Relaxed structures from a DFT study of the aqueous cleavage of the Ge-Si bond of GeF3-SiH3 (a cluster model of SiGe) by water; 3 further explicit waters

They can include metastable forms and fragments. Learned potentials proposed many of the starting structures.

The reactants' complex (3 F, 1 Ge, 11 H, 4 O and 1 Si atoms, singlet), relaxed in B3LYP-D4 in a continuum of water:
20
pbc="F F F"
F -1.018 2.502 -2.033
Ge 0.233 1.448 -1.297
F 1.529 1.963 -2.416
F -0.241 -0.062 -2.084
Si 0.609 1.953 0.997
O 2.124 -0.218 -0.646
O 1.064 -2.218 0.851
O -1.687 -1.982 0.518
O -1.973 0.754 0.124
H 0.397 0.715 1.767
H 2.009 2.424 1.081
H -0.337 3.029 1.361
H 2.937 0.086 -0.215
H 1.788 -0.968 -0.091
H 1.321 -3.103 0.551
H 0.086 -2.182 0.734
H -2.191 -2.326 1.274
H -1.999 -2.498 -0.243
H -1.937 -0.222 0.251
H -2.713 0.903 -0.484

The products' complex (3 F, 1 Ge, 11 H, 4 O and 1 Si atoms, singlet), relaxed in B3LYP-D4 in a continuum of water:
20
pbc="F F F"
F 2.241 -0.959 -2.138
Ge 1.821 0.379 -0.952
F 3.199 1.33 -1.546
F 1.412 1.777 0.18
Si -0.948 -2.268 1.055
O -0.863 1.918 1.567
O -1.915 1.115 -0.539
O 0.246 0.658 -1.799
O 2.053 -0.67 0.469
H -2.241 -2.964 1.275
H -0.832 -1.899 -0.374
H 0.16 -3.179 1.431
H 0.06 1.891 1.222
H -1.067 0.925 -1.099
H -1.556 1.468 0.399
H -2.408 1.835 -0.973
H -0.904 1.236 2.257
H 0.135 0.02 -2.525
H -0.906 -1.052 1.902
H 2.312 -1.562 0.187

An intermediate (3 F, 1 Ge, 11 H, 4 O and 1 Si atoms, singlet), relaxed in B3LYP-D4 in a continuum of water:
20
pbc="F F F"
F -0.139 0.927 1.2
Ge 0.868 -0.653 0.77
F 1.59 0.306 -0.588
F 1.79 -2.153 0.122
Si 1.812 -0.63 2.967
O -0.706 -1.395 0.217
O -1.909 -0.037 -1.612
O 0.204 0.525 -2.96
O -2.176 2.005 -0.102
H 0.684 -0.678 3.927
H 2.558 0.642 3.106
H 2.711 -1.791 3.15
H -1.491 -0.643 -0.901
H -0.545 -2.307 -0.08
H -2.104 0.835 -1.098
H -1.128 0.179 -2.243
H 0.836 0.44 -2.214
H 0.471 -0.151 -3.603
H -1.402 1.73 0.449
H -1.923 2.849 -0.508

An intermediate (3 F, 1 Ge, 11 H, 4 O and 1 Si atoms, singlet), relaxed in B3LYP-D4 in a continuum of water:
20
pbc="F F F"
F -1.156 -2.422 2.436
Ge -0.238 -1.113 1.513
F -0.7 0.09 2.744
F -1.495 -1.1 0.247
Si 1.832 -2.316 1.42
O 1.181 0.088 -1.974
O -1.006 1.577 -2.656
O 0.549 0.56 0.543
O -1.351 2.405 0.014
H 2.772 -1.602 0.53
H 2.325 -2.369 2.815
H 1.504 -3.666 0.912
H -1.171 3.34 0.207
H 1.053 -0.849 -2.19
H -1.784 1.074 -2.94
H 0.386 0.553 -2.342
H -0.127 1.283 0.433
H 0.855 0.351 -0.395
H -1.225 1.899 -1.753
H -2.205 2.218 0.435
